Relaxed structures: I-42d AgGaS2(101) on F-43m AlSb(110)

3 cells of AgGaS2(101) on 4 of AlSb(110), with [1-3-1] along [1-1-1]; the film is strained by +4.5% and +1.4% in the plane and −3.1% along its normal. The learned potential PET-MAD placed the film on the substrate, for up to three pairs of terminations. DFT then relaxed up to 6 Å on each side of the interface, with the rest of the substrate held and the rest of the film rigid, and the same atoms of each slab alone.

The interface (30 Ag, 44 Al, 30 Ga, 60 S and 44 Sb atoms), relaxed in r2SCAN+rVV10:
208
Lattice="8.7189 6.1652 0 -8.7189 6.1652 0 0 0 60.48" pbc="T T F"
Sb -2.184 1.735 6.798
Sb 2.175 1.735 6.798
Sb -2.184 7.9 6.798
Sb 2.175 7.9 6.798
Al -0.007 0.486 7.608
Al -4.366 6.652 7.608
Al -0.007 6.652 7.608
Al 4.353 6.652 7.608
Al -2.177 3.056 9.126
Al 2.182 3.056 9.126
Al -2.177 9.221 9.126
Al 2.182 9.221 9.126
Sb -4.357 4.606 9.264
Sb 0.002 4.606 9.264
Sb 4.361 4.606 9.264
Sb 0.002 10.772 9.264
Al -0.001 0.021 11.424
Sb -2.178 1.57 11.378
Sb 2.181 1.571 11.378
Al -4.36 6.186 11.424
Al -0.001 6.186 11.424
Al 4.359 6.186 11.424
Sb -2.178 7.736 11.378
Sb 2.181 7.736 11.378
Al -2.18 3.083 13.581
Al 2.18 3.083 13.581
Sb -4.359 4.624 13.581
Sb 0 4.624 13.581
Sb 4.359 4.624 13.581
Al -2.18 9.248 13.581
Al 2.18 9.248 13.581
Sb 0 10.789 13.581
Al 0 0 15.761
Sb -2.18 1.541 15.761
Sb 2.18 1.541 15.761
Al -4.359 6.165 15.761
Al 0 6.165 15.761
Al 4.359 6.165 15.761
Sb -2.18 7.706 15.761
Sb 2.18 7.707 15.761
Al -2.18 3.083 17.94
Al 2.18 3.083 17.94
Sb -4.359 4.624 17.94
Sb 0 4.624 17.94
Sb 4.359 4.624 17.94
Al -2.18 9.248 17.94
Al 2.18 9.248 17.94
Sb 0 10.789 17.94
Al 0 0 20.12
Sb -2.18 1.541 20.12
Sb 2.18 1.541 20.12
Al -4.359 6.165 20.12
Al 0 6.165 20.12
Al 4.359 6.165 20.12
Sb -2.18 7.706 20.12
Sb 2.18 7.707 20.12
Al -2.18 3.083 22.3
Al 2.18 3.083 22.3
Sb -4.359 4.624 22.3
Sb 0 4.624 22.3
Sb 4.359 4.624 22.3
Al -2.18 9.248 22.3
Al 2.18 9.248 22.3
Sb 0 10.789 22.3
Sb -2.141 1.519 24.435
Sb 2.204 7.668 24.441
Al -4.368 6.148 24.504
Al -0.004 6.193 24.457
Al 4.401 6.161 24.479
Sb -6.542 7.696 24.456
Sb -2.191 7.704 24.471
Al 0.021 12.269 24.521
Al -2.158 3.148 26.523
Al 2.144 3.227 26.499
Sb -4.397 4.575 26.68
Sb 4.412 4.635 26.681
Sb -0.025 4.716 26.659
Al 2.273 9.085 26.676
Al -2.229 9.163 26.7
Sb 0.056 10.602 26.701
Al 0.193 0.357 28.295
Sb -2.034 1.622 28.649
Sb 2.286 1.853 28.729
Al -4.548 6.142 28.837
Sb 2.324 7.521 28.849
Sb -2.289 7.564 28.83
Al 4.677 6.146 28.884
Al 0.037 6.198 28.909
Ag -4.194 8.922 30.449
Ag -1.528 3.376 30.523
Ag 1.678 9.502 30.541
S -5.682 5.431 30.741
S 5.088 5.213 30.947
Ag 0.744 1.363 30.982
S -0.313 5.413 31.028
Ag 3.696 7.493 31.342
Ag -1.935 7.512 31.574
S -0.345 9.447 32.128
S -3.391 3.1 32.29
S 2.454 3.072 32.265
Ga 6.772 4.946 32.526
Ga -4.7 4.929 32.709
Ga 1.121 4.875 32.725
S -0.676 0.67 33.005
S 2.213 6.824 33.305
S -3.538 6.818 33.35
Ga -1.845 2.503 33.852
Ga -4.754 8.715 33.886
Ga 1.04 8.752 33.861
S 5.472 4.259 34.31
S 2.495 10.485 34.336
S -0.383 4.21 34.354
Ag -7.718 6.323 34.907
Ag -1.725 6.22 35.038
Ag 4.04 6.24 34.993
S 2.723 1.964 35.694
S -0.183 8.129 35.694
S 5.63 8.129 35.694
Ag -4.643 3.881 36.36
Ag 1.17 3.881 36.36
Ag -1.736 10.046 36.36
S -3.293 5.927 37.067
S 2.52 5.927 37.067
S 8.333 5.927 37.067
Ga -1.815 1.513 37.535
Ga -4.721 7.678 37.535
Ga 1.091 7.678 37.535
S -0.646 3.422 38.119
S -3.553 9.588 38.119
S 2.26 9.588 38.119
Ga -1.812 5.328 38.713
Ga 4.001 5.328 38.713
Ga 1.095 11.493 38.713
S -6.201 7.084 39.182
S -0.388 7.084 39.182
S 5.425 7.084 39.182
Ag 1.16 2.966 39.882
Ag -1.746 9.131 39.882
Ag 4.067 9.131 39.882
S -3.089 4.876 40.552
S 2.723 4.876 40.552
S -0.183 11.041 40.552
Ag -4.643 6.793 41.218
Ag 1.17 6.793 41.218
Ag 6.983 6.793 41.218
S -0.386 2.674 41.925
S -3.293 8.839 41.925
S 2.52 8.839 41.925
Ga -1.815 4.425 42.393
Ga 3.998 4.425 42.393
Ga 1.091 10.591 42.393
S -6.459 6.334 42.977
S -0.646 6.334 42.977
S 5.166 6.334 42.977
Ga 1.095 2.075 43.571
Ga -1.812 8.24 43.571
Ga 4.001 8.24 43.571
S -3.294 3.83 44.04
S 2.518 3.83 44.04
S -0.388 9.996 44.04
Ag -4.652 5.878 44.74
Ag 1.16 5.878 44.74
Ag 6.973 5.878 44.74
S -0.183 1.623 45.41
S -3.089 7.788 45.41
S 2.723 7.788 45.41
Ag -1.736 3.54 46.076
Ag 4.076 3.54 46.076
Ag 1.17 9.705 46.076
S -6.199 5.586 46.783
S -0.386 5.586 46.783
S 5.426 5.586 46.783
Ga 1.091 1.172 47.251
Ga -1.815 7.337 47.251
Ga 3.998 7.337 47.251
S -3.553 3.081 47.835
S 2.26 3.081 47.835
S -0.646 9.246 47.835
Ga -4.718 4.987 48.429
Ga 1.095 4.987 48.429
Ga 6.907 4.987 48.429
S -0.388 0.577 48.899
S -3.294 6.742 48.899
S 2.518 6.742 48.899
Ag -1.756 2.61 49.62
Ag -4.662 8.775 49.62
Ag 1.15 8.775 49.62
S -5.965 4.477 50.267
S -0.153 4.477 50.267
S 5.66 4.477 50.267
Ag -7.685 6.224 50.999
Ag -1.872 6.224 50.999
Ag 3.94 6.224 50.999
S 2.434 2.136 51.587
S -0.473 8.301 51.587
S 5.34 8.301 51.587
Ga -4.74 3.993 52.16
Ga 1.073 3.993 52.16
Ga -1.833 10.158 52.16
Ga -1.466 1.678 52.66
Ga -4.372 7.843 52.66
Ga 1.44 7.843 52.66
S -3.521 5.788 52.9
S 2.291 5.788 52.9
S 8.104 5.788 52.9
S -0.415 3.296 53.698
S -3.321 9.461 53.698
S 2.491 9.461 53.698

The strained slab of I-42d AgGaS2(101) alone (30 Ag, 30 Ga and 60 S atoms), relaxed in r2SCAN+rVV10:
120
Lattice="8.7189 6.1652 0 -8.7189 6.1652 0 0 0 38.4" pbc="T T F"
S -5.677 5.493 7.658
S 0.135 5.493 7.658
S 5.948 5.493 7.658
Ag -1.734 4.132 8.054
Ag 4.079 4.132 8.054
Ag 1.172 10.297 8.054
Ag -7.339 6.885 8.908
Ag -1.526 6.884 8.908
Ag 4.286 6.884 8.909
S -3.414 3.061 9.316
S 2.399 3.061 9.315
S -0.507 9.226 9.316
Ga -4.826 4.917 9.638
Ga 0.987 4.917 9.638
Ga 6.8 4.917 9.638
S -0.674 0.622 10.298
S -3.58 6.787 10.298
S 2.232 6.787 10.298
Ga -1.829 2.521 10.922
Ga -4.736 8.686 10.922
Ga 1.077 8.686 10.922
S -0.38 4.247 11.39
S 5.432 4.247 11.39
S 2.526 10.412 11.39
Ag -7.602 6.264 12.042
Ag -1.79 6.264 12.042
Ag 4.023 6.264 12.042
S 2.73 1.961 12.75
S -0.176 8.126 12.75
S 5.636 8.126 12.75
Ag -4.636 3.878 13.416
Ag 1.177 3.878 13.416
Ag -1.73 10.043 13.416
S -3.286 5.924 14.123
S 2.526 5.924 14.123
S 8.339 5.924 14.123
Ga -1.808 1.51 14.591
Ga -4.715 7.675 14.591
Ga 1.098 7.675 14.591
S -0.64 3.419 15.175
S -3.546 9.584 15.175
S 2.266 9.584 15.175
Ga -1.805 5.325 15.769
Ga 4.008 5.325 15.769
Ga 1.101 11.49 15.769
S -6.194 7.08 16.238
S -0.382 7.08 16.238
S 5.431 7.08 16.238
Ag 1.167 2.963 16.938
Ag -1.739 9.128 16.938
Ag 4.073 9.128 16.938
S -3.083 4.873 17.608
S 2.73 4.873 17.608
S -0.176 11.038 17.608
Ag -4.636 6.79 18.274
Ag 1.176 6.79 18.274
Ag 6.989 6.79 18.274
S -0.38 2.671 18.981
S -3.286 8.836 18.981
S 2.526 8.836 18.981
Ga -1.809 4.422 19.449
Ga 4.004 4.422 19.449
Ga 1.098 10.587 19.449
S -6.452 6.331 20.033
S -0.64 6.331 20.033
S 5.173 6.331 20.033
Ga 1.101 2.071 20.627
Ga -1.805 8.237 20.627
Ga 4.007 8.237 20.627
S -3.288 3.827 21.096
S 2.525 3.827 21.096
S -0.382 9.993 21.096
Ag -4.646 5.875 21.796
Ag 1.167 5.875 21.796
Ag 6.979 5.875 21.796
S -0.176 1.62 22.466
S -3.083 7.785 22.466
S 2.73 7.785 22.466
Ag -1.73 3.537 23.132
Ag 4.083 3.537 23.132
Ag 1.176 9.702 23.132
S -6.192 5.582 23.839
S -0.38 5.582 23.839
S 5.433 5.582 23.839
Ga 1.098 1.169 24.307
Ga -1.808 7.334 24.307
Ga 4.004 7.334 24.307
S -3.546 3.078 24.891
S 2.266 3.078 24.891
S -0.64 9.243 24.891
Ga -4.711 4.984 25.485
Ga 1.101 4.984 25.485
Ga 6.914 4.984 25.485
S -0.381 0.574 25.954
S -3.288 6.739 25.954
S 2.525 6.739 25.954
Ag -1.749 2.607 26.675
Ag -4.656 8.772 26.675
Ag 1.157 8.772 26.675
S -5.959 4.474 27.323
S -0.146 4.474 27.323
S 5.666 4.474 27.323
Ag -7.678 6.221 28.055
Ag -1.866 6.221 28.055
Ag 3.947 6.221 28.055
S 2.44 2.133 28.642
S -0.466 8.298 28.642
S 5.346 8.298 28.642
Ga -4.733 3.99 29.216
Ga 1.079 3.99 29.216
Ga -1.827 10.155 29.216
Ga -1.46 1.675 29.715
Ga -4.366 7.84 29.715
Ga 1.447 7.84 29.715
S -3.515 5.785 29.956
S 2.298 5.785 29.956
S 8.111 5.785 29.956
S -0.409 3.293 30.754
S -3.315 9.458 30.754
S 2.498 9.458 30.754

The interface (30 Ag, 44 Al, 30 Ga, 60 S and 44 Sb atoms), relaxed in r2SCAN+rVV10:
208
Lattice="8.7189 6.1652 0 -8.7189 6.1652 0 0 0 60.48" pbc="T T F"
Sb -2.184 1.735 6.88
Sb 2.175 1.735 6.88
Sb -2.184 7.9 6.88
Sb 2.175 7.9 6.88
Al -0.007 0.486 7.69
Al -4.366 6.652 7.69
Al -0.007 6.652 7.69
Al 4.353 6.652 7.69
Al -2.177 3.056 9.207
Al 2.182 3.056 9.207
Al -2.177 9.221 9.207
Al 2.182 9.221 9.207
Sb -4.357 4.606 9.346
Sb 0.002 4.606 9.346
Sb 4.361 4.606 9.346
Sb 0.002 10.772 9.346
Al -0.001 0.021 11.506
Sb -2.178 1.57 11.46
Sb 2.181 1.571 11.46
Al -4.36 6.186 11.506
Al -0.001 6.186 11.506
Al 4.359 6.186 11.506
Sb -2.178 7.736 11.46
Sb 2.181 7.736 11.46
Al -2.18 3.083 13.663
Al 2.18 3.083 13.663
Sb -4.359 4.624 13.663
Sb 0 4.624 13.663
Sb 4.359 4.624 13.663
Al -2.18 9.248 13.663
Al 2.18 9.248 13.663
Sb 0 10.789 13.663
Al 0 0 15.842
Sb -2.18 1.541 15.842
Sb 2.18 1.541 15.842
Al -4.359 6.165 15.842
Al 0 6.165 15.842
Al 4.359 6.165 15.842
Sb -2.18 7.706 15.842
Sb 2.18 7.707 15.842
Al -2.18 3.083 18.022
Al 2.18 3.083 18.022
Sb -4.359 4.624 18.022
Sb 0 4.624 18.022
Sb 4.359 4.624 18.022
Al -2.18 9.248 18.022
Al 2.18 9.248 18.022
Sb 0 10.789 18.022
Al 0 0 20.202
Sb -2.18 1.541 20.202
Sb 2.18 1.541 20.202
Al -4.359 6.165 20.202
Al 0 6.165 20.202
Al 4.359 6.165 20.202
Sb -2.18 7.706 20.202
Sb 2.18 7.707 20.202
Al -2.18 3.083 22.382
Al 2.18 3.083 22.382
Sb -4.359 4.624 22.382
Sb 0 4.624 22.382
Sb 4.359 4.624 22.382
Al -2.18 9.248 22.382
Al 2.18 9.248 22.382
Sb 0 10.789 22.382
Al -4.384 6.236 24.5
Al -0.062 6.156 24.544
Sb 2.128 7.64 24.47
Sb 6.535 7.64 24.504
Sb 2.152 1.578 24.579
Al 4.345 6.131 24.633
Sb -2.191 7.765 24.577
Al 0.003 12.288 24.65
Sb -4.485 4.489 26.486
Al 2 9.25 26.548
Al -2.233 3.128 26.556
Al 2.291 3.161 26.737
Sb -0.015 4.572 26.685
Al -2.25 9.251 26.814
Sb 4.397 4.786 26.974
Sb -0.063 10.879 26.997
Sb 2.063 7.535 28.558
Al -4.571 5.855 28.685
Sb -2.268 1.76 28.82
Sb -2.412 7.442 28.788
Al -0.134 6.051 28.895
Sb -6.245 7.858 28.935
Al 0.095 0.492 29.032
Al 4.405 6.266 29.478
S -5.006 4.399 30.497
S 5.853 4.593 30.45
S 0.349 4.514 30.566
Ga -4.064 8.623 30.731
Ga 2.02 8.897 30.741
Ga -1.286 2.838 30.977
S -0.01 0.732 31.431
S 3.279 6.862 31.612
S -2.884 7.036 32.022
Ga -1.264 11.232 32.051
Ga 1.962 5.031 32.201
S 0.41 9.554 32.291
Ga -3.9 5.1 32.383
S 3.239 3.203 32.558
S -2.465 3.326 32.839
Ag -6.836 7.338 33.217
Ag -0.78 7.59 33.324
Ag 4.924 7.419 33.466
S 6.398 5.436 34.029
S 0.636 5.604 33.975
S -5.345 5.433 34.103
Ag 1.693 9.678 34.545
Ag 4.725 3.542 34.602
Ag -0.845 3.722 34.83
S 0.411 1.586 35.333
S -2.498 7.773 35.368
S 3.266 7.803 35.375
Ga -3.967 6.057 35.847
Ga 1.845 6.057 35.847
Ga 7.658 6.057 35.847
S -2.798 4.148 36.431
S 3.014 4.148 36.431
S 0.108 10.313 36.431
Ga 1.849 2.243 37.025
Ga -1.057 8.408 37.025
Ga 4.755 8.408 37.025
S -5.446 6.652 37.494
S 0.366 6.652 37.494
S 6.179 6.652 37.494
Ag -0.992 4.604 38.194
Ag 4.821 4.604 38.194
Ag 1.915 10.77 38.194
S 0.571 2.695 38.864
S -2.335 8.86 38.864
S 3.478 8.86 38.864
Ag -0.982 0.777 39.53
Ag -3.888 6.943 39.53
Ag 1.924 6.943 39.53
S -2.538 4.897 40.236
S 3.274 4.897 40.236
S 0.368 11.062 40.236
Ga -3.967 3.145 40.705
Ga 1.845 3.145 40.705
Ga -1.061 9.31 40.705
S -5.705 7.401 41.289
S 0.108 7.401 41.289
S 5.92 7.401 41.289
Ga -6.87 5.496 41.883
Ga -1.057 5.496 41.883
Ga 4.755 5.496 41.883
S 0.366 3.74 42.352
S -2.54 9.905 42.352
S 3.273 9.905 42.352
Ag -0.992 1.692 43.052
Ag -3.898 7.857 43.052
Ag 1.915 7.857 43.052
S -8.147 5.948 43.722
S -2.335 5.948 43.722
S 3.478 5.948 43.722
Ag -3.888 4.031 44.388
Ag 1.924 4.031 44.388
Ag -0.982 10.196 44.388
S -2.538 1.985 45.094
S -5.445 8.15 45.094
S 0.368 8.15 45.094
Ga -6.873 6.398 45.563
Ga -1.061 6.398 45.563
Ga 4.752 6.398 45.563
S -5.705 4.489 46.147
S 0.108 4.489 46.147
S 5.92 4.489 46.147
Ga -1.057 2.584 46.741
Ga -3.964 8.749 46.741
Ga 1.849 8.749 46.741
S 0.366 0.828 47.21
S -2.54 6.993 47.21
S 3.273 6.993 47.21
Ag -3.898 4.945 47.91
Ag 1.915 4.945 47.91
Ag -0.992 11.111 47.91
S -2.335 3.036 48.58
S 3.478 3.036 48.58
S 0.571 9.201 48.58
Ag -6.844 7.338 49.275
Ag -1.031 7.338 49.275
Ag 4.782 7.338 49.275
S -5.446 5.327 49.942
S 0.367 5.327 49.942
S 6.179 5.327 49.942
Ga -1.079 3.593 50.404
Ga 4.734 3.593 50.404
Ga 1.828 9.758 50.404
S 0.079 1.692 51.024
S -2.827 7.858 51.024
S 2.985 7.858 51.024
Ga -4.072 5.995 51.696
Ga 1.74 5.995 51.696
Ga 7.553 5.995 51.696
S -2.675 4.125 52.008
S 3.138 4.125 52.008
S 0.232 10.291 52.008
Ag 2.141 1.774 52.415
Ag -0.765 7.94 52.415
Ag 5.047 7.94 52.415
Ag -6.769 5.172 53.236
Ag -0.956 5.172 53.236
Ag 4.856 5.172 53.236
S -4.929 6.551 53.685
S 0.883 6.551 53.685
S 6.696 6.551 53.685

The strained slab of I-42d AgGaS2(101) alone (30 Ag, 30 Ga and 60 S atoms), relaxed in r2SCAN+rVV10:
120
Lattice="8.7189 6.1652 0 -8.7189 6.1652 0 0 0 38.4" pbc="T T F"
S -5.527 4.47 7.649
S 0.286 4.469 7.649
S 6.098 4.47 7.649
S 0.077 0.796 8.433
S -2.829 6.961 8.433
S 2.983 6.961 8.433
Ga -0.773 2.851 8.681
Ga -3.679 9.016 8.681
Ga 2.134 9.016 8.681
Ga -4.041 5.167 9.186
Ga 1.772 5.167 9.187
Ga -1.135 11.332 9.186
S -2.675 3.317 9.764
S 3.137 3.317 9.764
S 0.231 9.482 9.764
Ag 1.736 1.231 10.316
Ag -1.17 7.397 10.316
Ag 4.643 7.397 10.316
S -5.272 5.657 11.075
S 0.54 5.657 11.075
S 6.353 5.657 11.075
Ag -1.042 3.771 11.732
Ag 4.77 3.771 11.732
Ag 1.864 9.936 11.731
S 0.323 1.732 12.43
S -2.583 7.897 12.43
S 3.229 7.897 12.43
Ga -4.027 6.175 12.913
Ga 1.785 6.175 12.913
Ga 7.598 6.175 12.913
S -2.859 4.266 13.497
S 2.954 4.266 13.497
S 0.048 10.431 13.497
Ga 1.789 2.361 14.091
Ga -1.118 8.526 14.091
Ga 4.695 8.526 14.091
S -5.507 6.77 14.56
S 0.306 6.77 14.56
S 6.119 6.77 14.56
Ag -1.052 4.723 15.26
Ag 4.761 4.722 15.26
Ag 1.854 10.888 15.26
S 0.511 2.813 15.93
S -2.395 8.978 15.93
S 3.417 8.978 15.93
Ag -1.042 0.896 16.596
Ag -3.949 7.061 16.596
Ag 1.864 7.061 16.596
S -2.599 5.015 17.303
S 3.214 5.015 17.303
S 0.308 11.18 17.303
Ga -4.027 3.263 17.771
Ga 1.785 3.263 17.771
Ga -1.121 9.428 17.771
S -5.765 7.519 18.355
S 0.048 7.519 18.355
S 5.86 7.519 18.355
Ga -6.93 5.614 18.949
Ga -1.118 5.614 18.949
Ga 4.695 5.614 18.949
S 0.306 3.858 19.419
S -2.6 10.023 19.419
S 3.212 10.023 19.419
Ag -1.052 1.81 20.118
Ag -3.958 7.976 20.118
Ag 1.854 7.976 20.118
S -8.208 6.066 20.788
S -2.395 6.066 20.788
S 3.417 6.066 20.788
Ag -3.949 4.149 21.454
Ag 1.864 4.149 21.454
Ag -1.042 10.314 21.454
S -2.599 2.103 22.161
S -5.505 8.268 22.161
S 0.308 8.268 22.161
Ga -6.934 6.516 22.629
Ga -1.121 6.516 22.629
Ga 4.691 6.516 22.629
S -5.765 4.607 23.213
S 0.048 4.607 23.213
S 5.86 4.607 23.213
Ga -1.118 2.702 23.807
Ga -4.024 8.867 23.807
Ga 1.789 8.867 23.807
S 0.306 0.946 24.276
S -2.6 7.111 24.276
S 3.212 7.111 24.276
Ag -3.958 5.064 24.976
Ag 1.854 5.064 24.976
Ag -1.052 11.229 24.976
S -2.395 3.154 25.646
S 3.417 3.154 25.646
S 0.511 9.319 25.646
Ag 1.815 1.291 26.342
Ag -1.091 7.456 26.342
Ag 4.721 7.457 26.342
S -5.506 5.445 27.008
S 0.306 5.446 27.008
S 6.119 5.445 27.008
Ga -1.139 3.711 27.471
Ga 4.674 3.711 27.471
Ga 1.767 9.877 27.471
S 0.018 1.811 28.09
S -2.888 7.976 28.09
S 2.925 7.976 28.09
Ga -4.132 6.113 28.762
Ga 1.68 6.113 28.762
Ga 7.493 6.113 28.762
S -2.735 4.244 29.074
S 3.078 4.244 29.074
S 0.171 10.409 29.074
Ag 2.081 1.893 29.482
Ag -0.826 8.058 29.482
Ag 4.987 8.058 29.482
Ag -6.829 5.29 30.302
Ag -1.017 5.29 30.302
Ag 4.796 5.29 30.302
S -4.989 6.669 30.751
S 0.823 6.669 30.751
S 6.636 6.67 30.751
